Relaxed crystal structures

LiCuO2 (C2/m), relaxed in r2SCANh:
{"group": "C2/m", "cell": {"a": 5.696, "b": 2.681, "c": 5.542, "beta": 119.76}, "sites": [["Li", "2a", 0, 0, 0], ["Cu", "2c", 0, 0, 0.5], ["O", "4i", 0.4301, 0, 0.252]]}

CaZrO2 (P63/mmc), relaxed in r2SCANh:
{"group": "P6_3/mmc", "cell": {"a": 3.195, "c": 11.307}, "sites": [["Ca", "2a", 0, 0, 0], ["Zr", "2d", "2/3", "1/3", 0.25], ["O", "4f", "1/3", "2/3", 0.1246]]}

CsYO2 (P63/mmc), relaxed in r2SCANh:
{"group": "P6_3/mmc", "cell": {"a": 3.529, "c": 13.63}, "sites": [["Y", "2a", 0, 0, 0], ["Cs", "2d", "2/3", "1/3", 0.25], ["O", "4f", "1/3", "2/3", 0.0821]]}

BaSrO2 (P4/mmm), relaxed in r2SCANh:
{"group": "P4/mmm", "cell": {"a": 3.793, "c": 5.359}, "sites": [["Ba", "1a", 0, 0, 0], ["Sr", "1d", 0.5, 0.5, 0.5], ["O", "1c", 0.5, 0.5, 0], ["O", "1b", 0, 0, 0.5]]}

YGaO2 (R3m), relaxed in r2SCANh:
{"group": "R3m", "cell": {"a": 3.433, "c": 20.077}, "sites": [["Ga", "3a", 0, 0, 0.015], ["Y", "3a", 0, 0, 0.4903], ["O", "3a", 0, 0, 0.1981], ["O", "3a", 0, 0, 0.752]]}

Ga2O (P-3m1), relaxed in r2SCANh:
{"group": "P-3m1", "cell": {"a": 2.846, "c": 6.727}, "sites": [["O", "1a", 0, 0, 0], ["Ga", "2d", "1/3", "2/3", 0.2169]]}

MgTiO2 (P63/mmc), relaxed in r2SCANh:
{"group": "P6_3/mmc", "cell": {"a": 2.882, "c": 10.295}, "sites": [["Mg", "2a", 0, 0, 0], ["Ti", "2d", "2/3", "1/3", 0.25], ["O", "4f", "1/3", "2/3", 0.1161]]}

MgTiO2 (Cm), relaxed in r2SCANh:
{"group": "Cm", "cell": {"a": 5.072, "b": 8.734, "c": 5.439, "beta": 108.18}, "sites": [["Ti", "2a", 0.039, 0, 0], ["Ti", "4b", 0.4828, 0.158, -0.0004], ["Mg", "2a", 0.006, 0.5, 0.5038], ["Mg", "4b", 0.0013, 0.167, 0.4973], ["O", "2a", 0.2538, 0.5, 0.258], ["O", "4b", 0.261, 0.1705, 0.2737], ["O", "2a", 0.7414, 0.5, 0.7099], ["O", "4b", 0.7479, 0.1673, 0.7398]]}

MgTiO2 (Cm), no spin, relaxed in r2SCANh:
{"group": "Cm", "cell": {"a": 5.068, "b": 8.768, "c": 5.397, "beta": 108.21}, "sites": [["Ti", "2a", 0.047, 0, 0], ["Ti", "4b", 0.479, 0.1446, -0.0014], ["Mg", "2a", 0.0099, 0.5, 0.5085], ["Mg", "4b", -0.0009, 0.1683, 0.4954], ["O", "2a", 0.2559, 0.5, 0.2647], ["O", "4b", 0.257, 0.1681, 0.264], ["O", "2a", 0.7353, 0.5, 0.7037], ["O", "4b", 0.7497, 0.1669, 0.7422]]}

MgTiO2 (R3m), relaxed in r2SCANh:
{"group": "R3m", "cell": {"a": 2.866, "c": 15.725}, "sites": [["Ti", "3a", 0, 0, 0], ["Mg", "3a", 0, 0, 0.8298], ["O", "3a", 0, 0, 0.4218], ["O", "3a", 0, 0, 0.244]]}

NaNbO2 (P63/mmc), relaxed in r2SCANh:
{"group": "P6_3/mmc", "cell": {"a": 2.948, "c": 11.482}, "sites": [["Na", "2a", 0, 0, 0], ["Nb", "2d", "2/3", "1/3", 0.25], ["O", "4f", "1/3", "2/3", 0.137]]}
